Relaxed structures from a DFT study of the reaction O-Hf(C5H5)(NMe2)2* + H2O → O-Hf(C5H5)(NMe2)(OH)* + HNMe2 (co-reactant's ligand exchange; following O-H* + HfCp(NMe2)3 → O-Hf(C5H5)(NMe2)2* + HNMe2; the grafted Hf is bonded to two O of the surface) on hydroxylated monoclinic ZrO2(-111), with 4.5 bridging OH per nm²

They can include metastable forms and reference structures, such as a clean host or a free molecule. Learned potentials proposed many of the starting structures, and made any amorphous part.

A slab (C7H23HfNO79Zr36), relaxed in r2SCAN+rVV10 with the first 45 atoms held:
147
Lattice="11.9703 0 0 -4.9808 11.1149 0 0 0 27.5" pbc="T T F"
H 0.136 2.003 6.001
H 6.455 5.707 6.001
H 0.808 9.414 6
H 7.439 2.71 6.131
H 1.79 6.416 6.131
H -3.862 10.115 6.135
O -0.314 2.757 6.399
O 6.005 6.461 6.4
O 0.357 10.167 6.4
O 7.946 3.331 6.665
O 2.297 7.037 6.664
O -3.355 10.739 6.665
O 10.665 0.424 7.316
O 5.014 4.129 7.315
O -0.636 7.834 7.316
O 4.15 0.677 7.63
O 8.146 0.699 7.563
Zr 9.684 2.355 7.648
O -1.501 4.382 7.631
O 2.496 4.404 7.561
Zr 4.033 6.059 7.648
O -3.154 8.109 7.562
O 4.819 8.087 7.63
Zr -1.617 9.764 7.648
Zr 3.741 2.632 8.046
Zr -1.91 6.337 8.046
Zr 4.411 10.042 8.046
Zr 6.226 0.108 8.101
Zr 0.575 3.813 8.1
Zr 6.894 7.518 8.101
O 1.75 2.014 8.175
O 8.07 5.719 8.178
O 2.42 9.424 8.178
Zr 0.501 0.4 8.405
Zr 6.821 4.106 8.405
Zr 1.17 7.811 8.405
O 5.89 2.14 8.743
O 0.24 5.845 8.743
O 6.559 9.55 8.743
O -0.659 2.231 9.026
O 5.661 5.936 9.027
O 0.01 9.641 9.027
O 8.57 3.07 9.241
O 2.919 6.775 9.241
O -2.731 10.48 9.24
O 3.79 2.989 9.995
O -1.849 6.726 9.987
O 4.459 10.423 9.979
O 6.673 0.204 10.312
O 1.037 3.882 10.33
O 7.354 7.59 10.311
O 0.251 0.319 10.54
O 6.566 4.02 10.545
O 0.911 7.725 10.546
Zr 5.559 2.029 10.845
Zr 6.231 9.437 10.84
Zr -0.097 5.742 10.865
O -1.401 4.17 11.022
O 4.923 7.878 11.046
O 4.241 0.463 11.064
Zr -0.28 2.332 11.165
Zr 6.043 6.039 11.165
Zr 0.398 9.747 11.168
Zr 8.62 3.563 11.258
Zr 2.969 7.255 11.251
Zr -2.685 10.941 11.286
O 9.731 1.748 11.393
O 4.08 5.423 11.389
O -1.546 9.138 11.451
Zr 8.425 0.178 11.569
Zr 2.775 3.857 11.591
Zr -2.858 7.56 11.589
O 1.783 1.832 11.93
O 8.11 5.586 11.897
O 2.461 9.291 11.856
O 7.296 2.001 12.121
O 1.659 5.692 12.107
O -4.006 9.394 12.074
O 4.564 2.915 12.447
O 5.235 10.401 12.399
O -1.102 6.586 12.452
O -0.234 2.78 13.196
O 6.068 6.414 13.188
O 0.459 10.241 13.192
O 8.969 3.655 13.402
O 3.338 7.361 13.382
O -2.388 11.007 13.545
O 8.092 0.038 13.675
O 2.422 3.739 13.689
O -3.14 7.475 13.702
Zr 7.82 5.49 14.037
Zr 2.209 9.179 13.999
Zr 1.495 1.766 14.058
O 0.922 7.58 14.173
Zr 7.798 2.084 14.343
Zr 2.088 5.777 14.307
Zr 4.598 3.278 14.382
O 6.604 3.879 14.392
O 6.328 8.82 14.426
Zr -3.67 9.411 14.387
Zr 5.218 10.647 14.355
Zr -1.046 6.969 14.454
O 0.264 0.142 14.593
O 5.855 1.474 14.838
O 9.825 1.515 14.783
Zr -1.361 3.562 14.773
O 0.157 5.183 14.776
O 4.162 5.209 14.796
Zr 4.944 7.242 14.76
Zr -0.574 11.041 14.792
O 3.33 1.765 15.078
O -2.34 5.466 15.116
O -1.528 9.061 15.099
O 3.967 9.178 15.146
O 6.746 6.428 15.747
O 1.087 9.868 15.723
O 0.332 2.615 15.787
O 2.963 6.845 16.013
O 8.716 3.137 16.059
H 7.255 7.177 16.114
H 0.723 9.053 16.101
H 0.033 1.824 16.251
H 8.265 3.901 16.437
H 2.56 7.621 16.418
O -3.732 8.912 16.372
O -0.58 7.395 16.642
H 1.666 0.351 17.007
H -0.313 6.655 17.192
Hf -1.984 8.843 17.205
N -1.271 10.906 17.186
H 2.769 1.696 17.314
C 2.566 0.65 17.552
H 5.192 1.248 17.601
H 0.734 10.701 17.861
C 4.868 0.262 17.961
H 2.348 0.577 18.625
H 7.688 7.15 18.605
H -1.849 6.077 18.821
H 4.618 0.371 19.023
C -3.4 7.654 18.967
C -2.109 7.097 19.065
C -3.322 9.006 19.367
H -4.141 9.709 19.374
C -1.226 8.103 19.533
H -0.166 7.991 19.713
C -1.983 9.278 19.727
H -1.605 10.217 20.097

A slab (C7H23HfNO79Zr36), relaxed in r2SCAN+rVV10 with the first 45 atoms held:
147
Lattice="11.9703 0 0 -4.9808 11.1149 0 0 0 27.5" pbc="T T F"
H 0.136 2.003 6.001
H 6.455 5.707 6.001
H 0.808 9.414 6
H 7.439 2.71 6.131
H 1.79 6.416 6.131
H -3.862 10.115 6.135
O -0.314 2.757 6.399
O 6.005 6.461 6.4
O 0.357 10.167 6.4
O 7.946 3.331 6.665
O 2.297 7.037 6.664
O -3.355 10.739 6.665
O 10.665 0.424 7.316
O 5.014 4.129 7.315
O -0.636 7.834 7.316
O 4.15 0.677 7.63
O 8.146 0.699 7.563
Zr 9.684 2.355 7.648
O -1.501 4.382 7.631
O 2.496 4.404 7.561
Zr 4.033 6.059 7.648
O -3.154 8.109 7.562
O 4.819 8.087 7.63
Zr -1.617 9.764 7.648
Zr 3.741 2.632 8.046
Zr -1.91 6.337 8.046
Zr 4.411 10.042 8.046
Zr 6.226 0.108 8.101
Zr 0.575 3.813 8.1
Zr 6.894 7.518 8.101
O 1.75 2.014 8.175
O 8.07 5.719 8.178
O 2.42 9.424 8.178
Zr 0.501 0.4 8.405
Zr 6.821 4.106 8.405
Zr 1.17 7.811 8.405
O 5.89 2.14 8.743
O 0.24 5.845 8.743
O 6.559 9.55 8.743
O -0.659 2.231 9.026
O 5.661 5.936 9.027
O 0.01 9.641 9.027
O 8.57 3.07 9.241
O 2.919 6.775 9.241
O -2.731 10.48 9.24
O 3.794 3.007 9.988
O -1.857 6.717 9.993
O 4.47 10.443 9.971
O 6.672 0.201 10.31
O 1.037 3.887 10.323
O 7.358 7.597 10.313
O 6.573 4.034 10.545
O 0.906 7.722 10.546
O 0.245 0.316 10.552
Zr 5.558 2.034 10.836
Zr -0.09 5.736 10.844
Zr 6.236 9.436 10.836
O 4.245 0.465 11.044
O -1.399 4.167 11.014
O 4.913 7.873 10.994
Zr -0.275 2.332 11.18
Zr 6.039 6.05 11.167
Zr 2.969 7.259 11.249
Zr 0.379 9.754 11.179
Zr 8.625 3.57 11.261
Zr -2.687 10.949 11.295
O 9.745 1.735 11.43
O 4.092 5.429 11.416
O -1.558 9.129 11.416
Zr 8.416 0.173 11.549
Zr 2.771 3.859 11.586
Zr -2.872 7.578 11.601
O 1.79 1.85 11.923
O 8.109 5.599 11.914
O 2.441 9.293 11.854
O 7.299 2.01 12.099
O 1.655 5.695 12.106
O -4.017 9.389 12.103
O 4.559 2.909 12.425
O -1.1 6.586 12.446
O 5.164 10.281 12.396
O -0.208 2.844 13.203
O 6.109 6.565 13.186
O 0.411 10.195 13.229
O 9.005 3.653 13.398
O 3.348 7.357 13.378
O -2.291 10.985 13.456
O 8.085 0.068 13.656
O 2.448 3.753 13.683
O -3.099 7.54 13.742
Zr 7.838 5.518 14.043
Zr 2.183 9.179 13.982
Zr 1.533 1.738 14.064
O 0.2 0.174 14.166
Zr 7.786 2.104 14.312
O 6.61 3.909 14.258
Zr 2.131 5.772 14.315
O 0.953 7.551 14.251
Zr 5.191 10.679 14.32
Zr 4.613 3.305 14.351
Zr -1.007 6.901 14.398
Zr -3.649 9.51 14.42
O 9.819 1.515 14.827
Zr -1.344 3.531 14.774
O 0.181 5.171 14.818
O 4.196 5.237 14.787
Zr 4.952 7.261 14.775
O 6.375 8.937 14.76
O 5.856 1.524 14.865
Zr -0.606 11.083 14.871
O 3.367 1.809 15.05
O -2.322 5.452 15.116
O 3.94 9.187 15.121
O -1.274 8.813 15.262
O 6.723 6.336 15.735
O 1.199 9.995 15.692
O 0.373 2.545 15.766
O -2.804 10.659 15.942
O 8.633 3.139 16.045
O 2.998 6.843 16.026
H 7.288 7.005 16.184
H 1.753 10.573 16.223
H 0.171 1.82 16.366
H 8.17 3.896 16.422
H 2.545 7.624 16.363
O 8.171 8.449 16.654
H 7.367 8.962 16.79
H -0.315 6.289 16.969
Hf -1.902 9.252 17.087
H 2.481 1.221 17.334
N -0.766 11.112 17.427
H 3.973 2.098 17.674
C -0.725 6.98 17.698
H 6.066 0.966 17.769
C 3.426 1.165 17.862
H -2.82 6.291 17.922
C 5.484 0.111 18.147
H 1.023 8.272 18.148
H 1.107 10.328 18.062
C -2.023 6.943 18.242
C -0.005 8.011 18.345
H 3.243 1.116 18.946
H 5.317 0.298 19.216
C -2.112 7.952 19.23
C -0.856 8.605 19.303
H -2.981 8.171 19.833
H -0.596 9.412 19.97
